Relaxed point defects in MgInAlO4 (Cmcm)

Each is one defect in a periodic cell, named by the atoms that it adds and removes. Nearby atoms may have rearranged, and its site needn't be the most stable one. Unless it was free, the lattice is the bulk crystal's, which may come from another functional.

In in place of one O atom (Al12In13Mg12O47, charge +5), loosely relaxed in r2SCAN:
84
Lattice="8.6629 -4.3943 0 0 8.7885 6.3838 0 -8.7885 6.3838" pbc="T T T"
O 7.219 -4.262 1.645
Al 5.921 -3.033 1.633
O 1.505 0.09 1.631
O 4.52 -4.204 1.702
Mg 2.905 -1.364 1.671
O 2.389 2.339 2.942
O 0.252 -2.395 2.986
In 2.752 -4.481 3.111
In 0.008 -0.374 3.108
In 5.783 0.108 3.125
O 5.997 -2.141 3.187
O 6.052 -6.602 3.373
O 3.053 -2.308 3.396
Mg 3.05 1.496 4.601
O 7.244 -9.123 4.735
Mg 8.478 -7.543 4.72
Mg 2.887 -7.344 4.725
O 1.313 -4.581 4.747
O 4.352 -4.581 4.743
O 7.259 -4.39 4.747
Mg 4.632 -2.659 4.681
O 4.159 -0.18 4.715
O 1.425 0.006 4.71
Al 5.834 3.133 4.747
Mg 0.064 5.648 4.737
Al 0.029 -5.832 4.818
Al 5.799 -5.623 4.803
Al 2.66 -1.233 4.763
O 7.193 -0.076 4.756
In 7.333 -2.181 4.863
O 1.577 4.309 4.985
O 3.01 -2.283 6.114
O 5.859 -6.655 6.219
O 5.595 2.256 6.232
O 8.621 -11.144 6.286
In 2.814 -4.438 6.334
O 5.768 -2.158 6.297
In 5.68 0.155 6.33
Al 1.303 3.238 6.343
In 3.482 4.832 6.297
O 2.828 6.733 6.285
In 5.755 -8.809 6.355
O 0.054 -2.22 6.412
In 0.027 -0.152 6.438
O 8.574 2.21 6.444
O 2.761 2.276 6.432
O 5.675 -10.973 6.513
O 2.811 -6.531 6.482
O 8.637 -2.262 6.472
O 1.361 4.363 7.733
Al 5.659 -3.13 7.793
Al 0.005 5.589 7.844
Al 2.823 -7.455 7.934
Al 8.615 -7.481 7.923
Mg 0.292 -5.784 7.875
O 4.352 -4.296 7.903
O 7.091 -4.24 7.892
Mg 2.898 -1.478 7.925
O 1.562 0.042 7.921
O 4.223 0.109 7.903
O 7.222 0.14 7.905
Al 2.869 1.284 7.92
O 7.349 -8.78 7.96
O 4.22 -8.61 8.002
Mg 5.737 -5.807 7.957
O 1.381 -4.172 7.963
Mg 5.805 3.004 8.015
Mg 7.819 -1.704 8.28
O 5.963 -2.059 9.148
O 3.021 2.253 9.339
O 8.52 -6.575 9.403
In 5.698 0.098 9.538
In 2.883 -4.356 9.561
In 0.054 -0.094 9.564
O 5.464 -6.619 9.72
O 2.92 -2.259 9.7
O 0.086 1.999 9.769
O 4.572 -4.365 10.988
Mg 6.036 -2.843 11.017
O 7.189 -4.51 11.127
Al 2.898 -1.265 11.125
O 1.563 -0.093 11.124
O 4.264 -0.085 11.117
In 0.054 -0.079 12.71

In in place of one O atom (Al12In13Mg12O47, charge -1), loosely relaxed in r2SCAN:
84
Lattice="8.6629 -4.3943 0 0 8.7885 6.3838 0 -8.7885 6.3838" pbc="T T T"
O 4.314 -4.324 1.592
O 7.028 -4.209 1.583
Al 5.562 -3.11 1.562
Mg 7.692 -1.681 1.627
Mg 2.769 -1.481 1.555
O 1.448 0.007 1.555
O 4.124 0.034 1.564
O 2.614 2.054 2.934
O 5.805 -2.089 2.964
O 8.599 -6.532 3.053
In 2.827 -4.38 3.205
In 8.603 -4.412 3.181
In 5.587 0.09 3.194
O 5.719 -6.692 3.348
O 2.919 -2.263 3.291
O 8.5 -2.299 3.402
Mg 2.938 -7.344 4.645
O 1.301 -4.492 4.725
O 4.394 -4.529 4.731
Mg 5.689 -2.979 4.73
Al 2.868 -1.312 4.731
O 1.489 -0.16 4.746
O 7.175 -0.109 4.73
Mg 2.784 1.427 4.706
O 7.267 -8.985 4.807
Mg 8.601 -7.412 4.799
Al 5.742 -5.71 4.791
O 7.089 -4.517 4.795
O 4.161 -0.06 4.77
Mg 8.581 1.377 4.779
Al 0.042 -5.715 4.856
Al 8.469 -1.367 4.906
Al 5.874 3.122 4.871
O 1.117 4.219 4.986
O 4.798 4.511 5.127
O 5.841 -6.635 6.243
O 3.023 -2.214 6.17
In 2.836 4.405 6.244
O 2.942 6.537 6.186
O 8.547 -11.076 6.294
O 0.004 2.064 6.335
O 5.873 2.135 6.296
In 5.632 -8.706 6.356
O 2.933 -6.665 6.395
O 5.913 -2.053 6.427
In 0.037 -0.06 6.352
In 5.759 0.041 6.359
O 2.964 2.294 6.408
In 0.013 8.757 6.38
In 2.928 -4.411 6.502
O 0.024 6.644 6.518
O 5.906 -10.815 6.632
O 0.044 -2.207 6.566
O 4.832 -4.273 7.73
Al 2.788 -7.57 7.84
Mg 2.921 -1.329 7.839
Al 6.051 -3.029 7.851
O 1.604 0.166 7.886
O 4.286 0.183 7.937
Al 2.931 1.371 7.869
O 7.04 -8.54 7.983
Al 8.525 -7.548 8.027
Mg 6.01 -5.809 7.997
O 7.35 -4.25 8.003
O 7.337 0.057 7.998
Al 8.639 1.307 7.972
Mg 0.134 2.972 8.049
Mg 5.731 2.993 8.014
O 1.363 4.56 7.97
In 1.526 -4.934 8.957
O 2.789 2.295 9.319
O 8.543 -6.51 9.429
O 5.729 -2.241 9.417
In 5.794 -0.041 9.547
In 3.816 -3.861 9.623
O 2.875 -1.928 9.617
In 0.174 -0.021 9.554
O 5.622 -6.554 9.773
O 8.581 -2.292 9.796
O 7.306 -4.585 11.133
O 4.269 -0.077 11.118
Al 2.903 -1.237 11.171
O 1.577 -0.046 11.199
Mg 6.269 -2.865 11.261

In in place of one O atom (Al12In13Mg12O47, charge +2, atomic moments summing to 0.7 μB), loosely relaxed in r2SCAN:
84
Lattice="8.6629 -4.3943 0 0 8.7885 6.3838 0 -8.7885 6.3838" pbc="T T T"
O 4.321 -4.358 1.597
O 7.059 -4.167 1.585
Mg 7.622 -1.79 1.593
Mg 2.765 -1.446 1.551
O 1.487 0.09 1.579
O 4.161 0.079 1.62
Al 5.533 -3.121 1.665
O 0.044 -2.137 3.049
O 5.918 -2.066 2.993
O 2.883 2.29 3.087
O 8.617 -2.286 3.225
In 0.032 -0.024 3.162
In 5.682 0.062 3.207
O 5.852 -6.667 3.259
In 2.811 -4.395 3.265
O 2.949 -2.278 3.294
O 4.697 -4.338 4.545
Al 8.489 -10.126 4.651
Al 5.86 -5.699 4.693
Al 2.888 -1.254 4.697
O 1.571 -0.045 4.722
Al 0.041 3.069 4.666
O 1.348 4.283 4.735
O 7.207 -8.883 4.805
Mg 2.851 -7.398 4.818
Mg 8.589 -7.368 4.795
O 1.191 -4.558 4.762
O 7.279 -4.6 4.785
Mg 6.285 -2.867 4.763
O 7.282 -0.184 4.764
O 4.251 -0.086 4.79
Mg 8.603 1.382 4.808
Mg 2.93 1.457 4.842
Al 5.787 3.076 4.784
O 4.426 4.26 4.854
O 8.493 -2.306 6.101
O 8.613 -10.974 6.223
O 5.657 -6.585 6.184
O 2.78 -2.032 6.232
O 5.745 2.093 6.215
O 2.944 6.485 6.21
In 3.826 -3.799 6.338
In 5.624 -8.714 6.359
In 0.12 -0.019 6.374
In 5.77 -0.027 6.388
In 2.825 4.387 6.387
In 8.638 4.386 6.38
O 8.638 2.271 6.536
O 2.783 -6.617 6.571
O 8.575 -6.527 6.556
O 5.636 -2.269 6.577
O 2.747 2.293 6.57
O 5.847 -10.867 6.667
In 1.466 -5.032 6.957
O 7.308 0.059 7.939
Mg 0.076 2.952 7.858
Mg 5.783 2.991 7.926
O 7.138 -8.611 7.964
Al 8.5 -7.478 7.996
Mg 5.923 -5.806 7.956
O 7.259 -4.257 7.971
Mg 2.864 -1.322 8.008
O 1.551 0.173 8.016
O 4.242 0.163 7.98
Al 8.626 1.303 7.985
Al 2.9 1.377 8.035
O 1.332 4.523 7.977
Al 2.841 -7.509 8.053
O 4.681 -4.269 8.23
Al 5.979 -3.03 8.155
O 0.009 -2.169 9.447
O 2.912 2.298 9.509
In 3 -4.401 9.607
O 8.64 -2.294 9.612
O 5.83 -2.073 9.577
In 0.021 -0.025 9.586
In 5.753 0.029 9.566
O 5.808 -6.636 9.7
O 2.886 -2.304 9.668
Al 2.855 -1.361 11.139
O 4.181 -0.134 11.148
O 7.116 -4.484 11.191
O 1.508 -0.153 11.178
Mg 5.714 -2.967 11.299

In in place of one O atom (Al12In13Mg12O47, charge +4, atomic moments summing to 0.6 μB), loosely relaxed in r2SCAN:
84
Lattice="8.6629 -4.3943 0 0 8.7885 6.3838 0 -8.7885 6.3838" pbc="T T T"
O 7.18 -4.277 1.61
Al 5.894 -3.033 1.598
O 1.51 0.115 1.634
O 4.497 -4.215 1.677
Mg 2.875 -1.364 1.705
O 0.211 -2.297 2.98
O 2.514 2.334 2.958
In 8.654 -4.634 3.133
In 2.757 -4.484 3.116
O 5.911 -2.122 3.127
In 5.76 0.104 3.13
O 5.97 -6.619 3.358
O 3.038 -2.325 3.421
Mg 3.01 1.465 4.639
O 7.245 -9.091 4.737
Mg 8.479 -7.497 4.708
Mg 2.89 -7.348 4.723
O 1.302 -4.562 4.746
O 4.335 -4.593 4.736
Mg 4.705 -2.677 4.666
In 7.518 -2.149 4.661
O 4.151 -0.181 4.725
O 7.185 -0.037 4.741
Al 5.839 3.11 4.747
Mg 0.063 5.651 4.739
Al 5.783 -5.646 4.801
O 7.219 -4.474 4.78
Al 2.677 -1.259 4.795
O 1.447 -0.015 4.757
Al 0.017 -5.809 4.864
O 1.591 4.316 5.011
O 3.045 -2.298 6.147
O 5.845 -6.675 6.221
O 5.87 -2.167 6.216
O 5.589 2.226 6.225
O 8.644 -11.113 6.341
In 2.799 -4.447 6.338
In 5.707 0.106 6.313
In 3.473 4.838 6.273
O 2.835 6.746 6.309
In 5.753 -8.821 6.351
In 8.661 -4.53 6.433
O 0.077 -2.223 6.426
O 8.59 2.224 6.439
O 2.75 2.285 6.449
Al 1.287 3.246 6.374
O 5.683 -10.994 6.456
O 2.846 -6.537 6.471
O 8.622 -2.245 6.51
Al 5.692 -3.119 7.716
O 1.34 4.383 7.762
Al 2.845 -7.451 7.93
Al 8.621 -7.499 7.924
Mg 5.74 -5.8 7.945
O 4.369 -4.275 7.875
O 7.094 -4.258 7.906
Mg 2.897 -1.484 7.945
O 1.555 0.034 7.929
O 4.218 0.101 7.888
O 7.223 0.168 7.923
Al 8.659 1.238 7.862
Al 2.861 1.274 7.917
O 7.327 -8.765 7.96
O 4.216 -8.631 7.991
Mg 0.215 -5.829 8.015
O 1.366 -4.225 7.985
Mg 5.803 2.996 7.997
Mg 7.837 -1.676 8.291
O 5.955 -2.056 9.097
O 2.966 2.242 9.338
O 8.571 -6.581 9.4
In 5.688 0.09 9.531
In 2.905 -4.368 9.554
In 0.051 -0.096 9.564
O 5.522 -6.615 9.697
O 2.931 -2.27 9.722
O 0.021 1.998 9.826
O 4.583 -4.379 10.98
Mg 6.041 -2.865 10.962
O 7.191 -4.526 11.131
Al 2.889 -1.266 11.142
O 1.559 -0.09 11.131
O 4.254 -0.093 11.111
In 0.045 -0.058 12.724

In in place of one Mg atom (Al12In13Mg11O48, charge +1), loosely relaxed in r2SCAN:
84
Lattice="8.6629 -4.3943 0 0 8.7885 6.3838 0 -8.7885 6.3838" pbc="T T T"
O 4.443 -4.265 1.594
O 7.148 -4.242 1.594
Al 5.766 -3.056 1.592
Mg 2.858 -1.405 1.593
O 1.508 0.16 1.593
O 5.839 -2.094 3.038
O 2.829 2.3 3.039
O 0.023 -2.155 3.052
In 8.659 -4.473 3.211
In 2.893 -4.394 3.187
In 5.735 0.013 3.207
O 5.8 -6.673 3.326
O 2.918 -2.278 3.324
O 0 2.059 3.417
Al 0.001 -5.708 4.734
O 7.32 -8.913 4.797
Mg 2.863 -7.38 4.786
Al 5.775 -5.734 4.788
O 1.346 -4.519 4.796
O 4.443 -4.512 4.776
O 7.128 -4.535 4.786
Mg 0.002 -2.988 4.799
Mg 5.802 -2.986 4.777
Al 2.891 -1.34 4.79
O 1.538 -0.141 4.78
O 4.223 -0.118 4.79
O 7.32 -0.124 4.775
Mg 2.863 1.409 4.779
Al 0.001 3.081 4.843
Al 5.774 3.055 4.785
O 1.345 4.27 4.776
O 4.442 4.277 4.795
Mg 0.002 5.801 4.773
O 8.661 -11.121 6.162
O 5.798 2.116 6.246
O 2.912 6.51 6.246
O 5.742 -6.673 6.253
O 2.875 -2.28 6.251
O 0.001 2.111 6.266
In 5.735 -8.776 6.361
In 2.93 -4.379 6.366
In 0.006 0.008 6.386
In 5.773 0.005 6.387
In 8.658 4.317 6.36
In 2.894 4.396 6.385
O 5.833 -10.883 6.529
O 2.832 -6.49 6.527
O 8.647 -6.494 6.514
O 5.772 -2.109 6.51
O 2.89 2.285 6.51
O 0.02 6.634 6.521
In 8.655 -10.295 7.981
O 4.213 -8.666 7.976
O 7.31 -8.633 7.977
Al 2.89 -7.448 7.975
Al 8.661 -7.406 7.977
Mg 5.787 -5.784 7.978
O 4.435 -4.261 7.977
O 7.124 -4.258 7.978
O 1.34 -4.244 7.978
Al 5.784 -3.045 7.976
Mg 2.904 -1.392 7.978
O 1.548 0.13 7.977
O 4.238 0.138 7.976
O 7.323 0.106 7.978
Al 2.891 1.345 7.975
Mg 0.009 2.979 7.981
Mg 5.777 2.988 7.978
O 1.357 4.505 7.978
Al 0.004 5.695 7.978
O 8.644 -6.495 9.441
O 5.773 -2.108 9.442
O 2.891 2.286 9.439
In 2.931 -4.378 9.588
In 0.006 0.007 9.57
In 5.772 0.006 9.568
O 5.741 -6.673 9.703
O 2.875 -2.28 9.704
O 0.004 2.109 9.695
O 7.126 -4.534 11.17
Mg 5.801 -2.985 11.175
Al 2.89 -1.339 11.165
O 1.537 -0.14 11.176
O 4.222 -0.118 11.163

In in place of one Mg atom (Al12In13Mg11O48, charge -1), loosely relaxed in r2SCAN:
84
Lattice="8.6629 -4.3943 0 0 8.7885 6.3838 0 -8.7885 6.3838" pbc="T T T"
O 4.425 -4.255 1.592
O 7.095 -4.32 1.598
Al 5.796 -3.057 1.593
Mg 2.911 -1.409 1.595
O 1.544 0.078 1.596
O 8.66 -6.535 3.063
O 5.756 -2.104 3.052
O 2.863 2.289 3.054
In 8.658 -4.454 3.204
In 2.895 -4.389 3.184
In 5.755 0.016 3.19
O 5.761 -6.68 3.32
O 2.888 -2.28 3.323
O 8.639 -2.432 3.608
Al 0.001 -5.712 4.666
O 7.321 -8.905 4.751
Mg 2.851 -7.387 4.787
Al 5.755 -5.735 4.778
O 7.105 -4.555 4.81
O 1.346 -4.513 4.755
O 4.431 -4.506 4.769
Mg 0.003 -2.988 4.8
Mg 5.82 -2.992 4.777
Al 2.909 -1.34 4.781
O 1.559 -0.156 4.809
O 4.233 -0.112 4.783
O 7.318 -0.119 4.817
Mg 2.848 1.403 4.78
Al 5.755 3.052 4.795
O 1.344 4.275 4.815
O 4.432 4.282 4.8
Mg 0 5.799 4.768
Al 0 3.075 4.906
O 8.643 -11.218 5.966
O 5.734 -6.668 6.231
O 2.941 -2.278 6.232
O 0.017 2.125 6.346
O 5.763 2.109 6.254
O 2.894 6.509 6.252
In 5.757 -8.772 6.379
In 2.917 -4.384 6.377
In 0.006 0.023 6.38
In 5.763 -0.003 6.383
In 8.658 4.334 6.372
In 2.893 4.399 6.384
O 5.768 -10.894 6.518
O 2.868 -6.501 6.512
O 0.006 -2.077 6.501
O 5.803 -2.12 6.517
O 2.896 2.277 6.519
O 0 6.646 6.505
O 4.208 -8.649 7.977
O 7.225 -8.458 7.975
Al 2.85 -7.449 7.975
In 0.003 -5.903 7.978
Mg 5.802 -5.827 7.978
O 4.467 -4.282 7.975
O 7.133 -4.291 7.978
O 1.449 -4.065 7.976
Al 5.803 -3.07 7.976
Al 0.008 -2.985 7.976
Mg 2.883 -1.431 7.977
Mg 8.661 -1.346 7.98
O 1.558 0.102 7.978
O 4.229 0.117 7.977
O 7.309 0.148 7.977
Al 2.878 1.327 7.976
Al 8.66 1.341 7.977
Mg 5.734 2.982 7.979
O 1.35 4.542 7.979
O 5.804 -2.12 9.436
O 2.896 2.279 9.434
O 0.004 -2.078 9.452
In 2.918 -4.383 9.575
In 0.008 0.022 9.58
In 5.763 -0.003 9.571
O 0.018 2.123 9.612
O 5.735 -6.669 9.726
O 2.942 -2.276 9.722
O 1.561 -0.159 11.15
O 7.106 -4.556 11.151
Mg 5.822 -2.993 11.175
Al 2.911 -1.34 11.176
O 4.236 -0.113 11.172
